Relaxed crystal structures

Mn3FeGe2 (Ibam), relaxed in r2SCAN:
{"group": "Ibam", "cell": {"a": 5.229, "b": 12.783, "c": 5.231}, "sites": [["Mn", "4a", 0, 0, 0.25], ["Mn", "8j", 0.2475, 0.3296, 0], ["Fe", "4b", 0.5, 0, 0.25], ["Ge", "8j", 0.2483, 0.1327, 0]]}

Mn3FeGe2 (Amm2), relaxed in r2SCAN:
{"group": "Amm2", "cell": {"a": 5.315, "b": 4.132, "c": 7.581}, "sites": [["Mn", "2a", 0, 0, 0], ["Mn", "4c", 0.2541, 0, 0.3167], ["Fe", "2b", 0.5, 0, 0.6429], ["Ge", "2a", 0, 0, 0.6733], ["Ge", "2b", 0.5, 0, 0.9801]]}

Mn2FeSi (F-43m), relaxed in r2SCAN:
{"group": "F-43m", "cell": {"a": 5.653}, "sites": [["Mn", "4a", 0, 0, 0], ["Mn", "4c", 0.25, 0.25, 0.25], ["Fe", "4b", 0.5, 0.5, 0.5], ["Si", "4d", 0.75, 0.75, 0.75]]}

Mn4Fe3Al (P4/mmm), relaxed in r2SCAN:
{"group": "P4/mmm", "cell": {"a": 3.041, "c": 11.223}, "sites": [["Al", "1a", 0, 0, 0], ["Fe", "2h", 0.5, 0.5, 0.1171], ["Mn", "2g", 0, 0, 0.2471], ["Mn", "2h", 0.5, 0.5, 0.3735], ["Fe", "1b", 0, 0, 0.5]]}

Mn13Fe2 (P-1), relaxed in r2SCAN:
{"group": "P-1", "cell": {"a": 6.607, "b": 5.088, "c": 8, "alpha": 114.37, "beta": 120.25, "gamma": 78.71}, "sites": [["Mn", "1a", 0, 0, 0], ["Mn", "2i", 0.0733, 0.4633, 0.3344], ["Mn", "2i", 0.1287, 0.9347, 0.664], ["Mn", "2i", 0.1937, 0.3989, -0.0032], ["Mn", "2i", 0.3328, 0.3354, 0.6711], ["Mn", "2i", 0.3969, 0.8011, 1.0025], ["Mn", "2i", 0.4676, 0.2745, 0.3313], ["Fe", "2i", 0.2961, 0.8827, 0.3533]]}

Mn13Fe2 (C2/m), relaxed in r2SCAN:
{"group": "C2/m", "cell": {"a": 7.385, "b": 12.787, "c": 4.993, "beta": 119.56}, "sites": [["Mn", "2a", 0, 0, 0], ["Mn", "4i", 0.2055, 0, 0.6119], ["Mn", "4i", 0.4048, 0, 0.2007], ["Mn", "8j", 0.105, 0.1693, 0.8063], ["Mn", "8j", 0.1993, 0.3328, 0.5988], ["Fe", "4g", 0, 0.3346, 0]]}

Mn3Fe (Pmmm), relaxed in r2SCAN:
{"group": "Pmmm", "cell": {"a": 2.854, "b": 3.25, "c": 5.704}, "sites": [["Mn", "1a", 0, 0, 0], ["Mn", "2t", 0.5, 0.5, 0.2575], ["Fe", "1c", 0, 0, 0.5]]}

Mn3Fe (Immm), relaxed in r2SCAN:
{"group": "Immm", "cell": {"a": 3.236, "b": 3.94, "c": 7.895}, "sites": [["Mn", "2a", 0, 0, 0], ["Mn", "4j", 0.5, 0, 0.2517], ["Fe", "2c", 0.5, 0.5, 0]]}
